Relaxed crystal structures

KMg4(PO4)3 (Pnnm), relaxed in r2SCAN:
{"group": "Pnnm", "cell": {"a": 9.553, "b": 16.392, "c": 6.153}, "sites": [["K", "4g", 0.1978, 0.0358, 0], ["Mg", "4g", 0.0374, 0.5913, 0], ["Mg", "4g", 0.4814, 0.6423, 0], ["Mg", "8h", 0.25, 0.798, 0.2463], ["P", "4g", 0.0436, 0.2223, 0], ["P", "4g", 0.2919, 0.4635, 0], ["P", "4g", 0.4538, 0.166, 0], ["O", "4g", 0.1068, 0.3107, 0], ["O", "4g", 0.1172, 0.7728, 0], ["O", "4g", 0.1329, 0.4791, 0], ["O", "4g", 0.3631, 0.5458, 0], ["O", "4g", 0.3832, 0.2541, 0], ["O", "4g", 0.385, 0.821, 0], ["O", "8h", 0.0925, 0.6215, 0.2968], ["O", "8h", 0.101, 0.1834, 0.2077], ["O", "8h", 0.1628, 0.9104, 0.3028]]}

Na2Mg2Al(PO4)3 (C2), relaxed in r2SCAN:
{"group": "C2", "cell": {"a": 15.899, "b": 7.482, "c": 5.101, "beta": 109.46}, "sites": [["Na", "4c", 0.3381, 0.75, 0.8437], ["Mg", "4c", 0.3352, -0.0193, 0.37], ["Al", "2a", 0, -0.0423, 0], ["P", "2b", 0, 0.2083, 0.5], ["P", "4c", 0.329, 0.2153, 0.859], ["O", "4c", 0.0346, 0.0918, 0.3037], ["O", "4c", 0.0944, 0.8476, 0.9934], ["O", "4c", 0.3678, 0.0571, 0.7482], ["O", "4c", 0.2889, 0.1506, 0.0773], ["O", "4c", 0.4226, 0.8189, 0.3162], ["O", "4c", 0.2416, 0.8138, 0.3749]]}

Na2Mg2Al(PO4)3 (Ibca), relaxed in r2SCAN:
{"group": "Ibca", "cell": {"a": 11.453, "b": 11.727, "c": 11.731}, "sites": [["Al", "8a", 0, 0, 0], ["Mg", "8b", 0.25, 0.25, 0.25], ["Mg", "8c", 0.1301, 0, 0.25], ["Na", "8d", 0.25, 0.1373, 0], ["Na", "8e", 0, 0.25, 0.1288], ["P", "8c", 0.3791, 0, 0.25], ["P", "8d", 0.25, 0.3837, 0], ["P", "8e", 0, 0.25, 0.3803], ["O", "16f", 0.0315, 0.0396, 0.657], ["O", "16f", 0.6539, 0.0328, 0.0474], ["O", "16f", 0.0453, 0.6546, 0.0389], ["O", "16f", 0.8015, 0.3077, 0.592], ["O", "16f", 0.5914, 0.8037, 0.2999], ["O", "16f", 0.2935, 0.5892, 0.797]]}

Na2Mg2Al(PO4)3 (Iba2), relaxed in r2SCAN:
{"group": "Iba2", "cell": {"a": 11.447, "b": 11.745, "c": 11.753}, "sites": [["Al", "8c", 0.0014, 0.7487, 0.0016], ["Mg", "8c", 0.2511, 0.0029, 0.2496], ["Mg", "8c", 0.1304, 0.762, 0.2632], ["Na", "8c", 0.2505, 0.887, 0.0011], ["Na", "4a", 0, 0, 0.1283], ["Na", "4b", 0, 0.5, 0.8699], ["P", "8c", 0.3793, 0.7508, 0.2502], ["P", "8c", 0.2498, 0.1333, 0], ["P", "4a", 0, 0, 0.3808], ["P", "4b", 0, 0.5, 0.6191], ["O", "8c", 0.0314, 0.7893, 0.6576], ["O", "8c", 0.9688, 0.7104, 0.3434], ["O", "8c", 0.6551, 0.7825, 0.0452], ["O", "8c", 0.3473, 0.7163, 0.9517], ["O", "8c", 0.0448, 0.4045, 0.0379], ["O", "8c", 0.9545, 0.0952, 0.9608], ["O", "8c", 0.8023, 0.0582, 0.592], ["O", "8c", 0.1998, 0.4433, 0.408], ["O", "8c", 0.5912, 0.5538, 0.2996], ["O", "8c", 0.4083, 0.9473, 0.6987], ["O", "8c", 0.2936, 0.3378, 0.7977], ["O", "8c", 0.7065, 0.1595, 0.2042]]}

NaLiMg2Al(PO4)3 (Iba2), relaxed in r2SCAN:
{"group": "Iba2", "cell": {"a": 11.517, "b": 11.434, "c": 11.74}, "sites": [["Al", "8c", 0.0014, 0.7503, 0.0006], ["Mg", "8c", 0.2506, 0.0022, 0.251], ["Mg", "8c", 0.2545, 0.8804, 0.0062], ["Li", "8c", 0.1204, 0.7599, 0.2597], ["Na", "4a", 0, 0, 0.1363], ["Na", "4b", 0, 0.5, 0.8631], ["P", "8c", 0.3797, 0.7506, 0.2499], ["P", "8c", 0.2496, 0.1289, 0.0002], ["P", "4a", 0, 0, 0.3833], ["P", "4b", 0, 0.5, 0.6171], ["O", "8c", 0.6571, 0.7811, 0.0399], ["O", "8c", 0.3449, 0.7179, 0.9597], ["O", "8c", 0.0499, 0.4045, 0.0334], ["O", "8c", 0.95, 0.0953, 0.9662], ["O", "8c", 0.0356, 0.7939, 0.6559], ["O", "8c", 0.9645, 0.7058, 0.3443], ["O", "8c", 0.5918, 0.5546, 0.3066], ["O", "8c", 0.4081, 0.9456, 0.6928], ["O", "8c", 0.2963, 0.3391, 0.803], ["O", "8c", 0.703, 0.1581, 0.1965], ["O", "8c", 0.7983, 0.044, 0.5897], ["O", "8c", 0.2019, 0.4562, 0.4113]]}

Na3Mg6Al(PO4)6 (R-3c), relaxed in r2SCAN:
{"group": "R-3c", "cell": {"a": 16.242, "c": 10.435}, "sites": [["Al", "6b", 0, 0, 0], ["Mg", "18d", 0.5, 0, 0], ["Na", "18e", 0.1225, 0, 0.25], ["Mg", "18e", 0.6166, 0, 0.25], ["P", "36f", 0.8334, 0.0426, 0.42], ["O", "36f", 0.7302, 0.9705, 0.3778], ["O", "36f", 0.8176, 0.0546, 0.5632], ["O", "36f", 0.8759, 0.1351, 0.341], ["O", "36f", 0.9033, 0.0048, 0.399]]}

Na3Mg6Sc(PO4)6 (R-3c), relaxed in r2SCAN:
{"group": "R-3c", "cell": {"a": 16.579, "c": 10.329}, "sites": [["Sc", "6b", 0, 0, 0], ["Mg", "18d", 0.5, 0, 0], ["Na", "18e", 0.1273, 0, 0.25], ["Mg", "18e", 0.6183, 0, 0.25], ["P", "36f", 0.8284, 0.0412, 0.4188], ["O", "36f", 0.7263, 0.9696, 0.3793], ["O", "36f", 0.815, 0.0532, 0.5646], ["O", "36f", 0.8719, 0.1327, 0.3411], ["O", "36f", 0.8941, 0.0019, 0.394]]}

Na3LiMg4Al2(PO4)6 (C2), relaxed in r2SCAN:
{"group": "I2", "cell": {"a": 11.446, "b": 11.751, "c": 11.622, "beta": 89.98}, "sites": [["Al", "4c", 0.75, -0.0005, 0.0039], ["Al", "4c", 0.7482, 0.0002, 0.5007], ["Mg", "4c", 0.0019, 0.2516, 0.2476], ["Mg", "4c", 0.4969, 0.2524, 0.7523], ["Mg", "4c", 0.8793, 0.0099, 0.2571], ["Mg", "4c", 0.6191, 0.0139, 0.7618], ["Li", "4c", 0.761, 0.2612, 0.1231], ["Na", "4c", 0.7491, 0.2513, 0.6289], ["Na", "2a", 0, 0.1359, 0], ["Na", "2a", 0, 0.6369, 0], ["Na", "2b", 0.5, 0.8625, 0], ["Na", "2b", 0.5, 0.363, 0], ["P", "4c", 0.751, 0.2498, 0.3753], ["P", "4c", 0.7492, 0.2489, 0.8856], ["P", "4c", 0.1302, 0.0002, 0.2497], ["P", "4c", 0.3724, 0.0004, 0.7493], ["P", "2a", 0, 0.3841, 0], ["P", "2a", 0, 0.8827, 0], ["P", "2b", 0.5, 0.6174, 0], ["P", "2b", 0.5, 0.1164, 0], ["O", "4c", 0.7798, 0.0409, 0.6573], ["O", "4c", 0.7178, 0.0392, 0.1582], ["O", "4c", 0.7165, 0.9604, 0.3447], ["O", "4c", 0.7805, 0.9611, 0.8446], ["O", "4c", 0.4045, 0.0319, 0.0485], ["O", "4c", 0.0962, 0.0342, 0.5486], ["O", "4c", 0.0962, 0.9653, 0.952], ["O", "4c", 0.4048, 0.9672, 0.4515], ["O", "4c", 0.7946, 0.6554, 0.0423], ["O", "4c", 0.7072, 0.6547, 0.5306], ["O", "4c", 0.7059, 0.3446, 0.9681], ["O", "4c", 0.7963, 0.3445, 0.4574], ["O", "4c", 0.5505, 0.3066, 0.5934], ["O", "4c", 0.9451, 0.3071, 0.0908], ["O", "4c", 0.9457, 0.6918, 0.4089], ["O", "4c", 0.5516, 0.6929, 0.9072], ["O", "4c", 0.34, 0.7995, 0.3038], ["O", "4c", 0.1623, 0.8031, 0.7918], ["O", "4c", 0.1575, 0.1953, 0.7065], ["O", "4c", 0.3436, 0.1958, 0.1952], ["O", "4c", 0.0425, 0.5908, 0.7965], ["O", "4c", 0.4554, 0.5889, 0.2982], ["O", "4c", 0.454, 0.4116, 0.2007], ["O", "4c", 0.0416, 0.4117, 0.7036]]}

Na3LiMg4Al2(PO4)6 (Cc), relaxed in r2SCAN:
{"group": "Ia", "cell": {"a": 11.754, "b": 11.607, "c": 11.454, "beta": 89.42}, "sites": [["Al", "4a", 0.0018, 0.001, 0.7496], ["Al", "4a", -0.0001, 0.9998, 0.2499], ["Mg", "4a", 0.2501, 0.2517, 0.002], ["Mg", "4a", 0.2504, 0.7502, 0.9995], ["Mg", "4a", 0.01, 0.2538, 0.8798], ["Mg", "4a", -0.008, 0.7519, 0.1196], ["Li", "4a", 0.2655, 0.1203, 0.7692], ["Na", "4a", 0.2504, 0.8704, 0.2498], ["Na", "4a", 0.1371, 0.0005, -0.0003], ["Na", "4a", 0.8628, 0.0002, 0.5014], ["P", "4a", 0.2507, 0.3754, 0.7502], ["P", "4a", 0.2505, 0.6147, 0.2499], ["P", "4a", -0.0009, 0.2496, 0.1287], ["P", "4a", 0.0015, 0.7499, 0.8711], ["P", "4a", 0.384, -0.0002, 0], ["P", "4a", 0.6166, 0.0008, 0.4991], ["O", "4a", 0.0413, 0.6566, 0.7804], ["O", "4a", 0.0374, 0.3427, 0.2179], ["O", "4a", 0.959, 0.3445, 0.7184], ["O", "4a", 0.9616, 0.6563, 0.2825], ["O", "4a", 0.0337, 0.0487, 0.4033], ["O", "4a", 0.0329, 0.9512, 0.595], ["O", "4a", 0.9662, 0.9507, 0.096], ["O", "4a", 0.9678, 0.0483, 0.9048], ["O", "4a", 0.6558, 0.0306, 0.7939], ["O", "4a", 0.6559, 0.9566, 0.205], ["O", "4a", 0.3456, 0.9698, 0.7073], ["O", "4a", 0.3448, 0.0428, 0.2957], ["O", "4a", 0.3069, 0.5913, 0.5534], ["O", "4a", 0.3082, 0.4074, 0.4474], ["O", "4a", 0.6925, 0.4072, 0.9453], ["O", "4a", 0.6922, 0.5915, 0.0503], ["O", "4a", 0.8014, 0.3043, 0.3415], ["O", "4a", 0.8061, 0.707, 0.6599], ["O", "4a", 0.1995, 0.695, 0.1577], ["O", "4a", 0.1966, 0.2916, 0.8404], ["O", "4a", 0.5896, 0.7977, 0.0437], ["O", "4a", 0.5894, 0.2022, 0.9563], ["O", "4a", 0.4113, 0.2023, 0.456], ["O", "4a", 0.4113, 0.7971, 0.543]]}
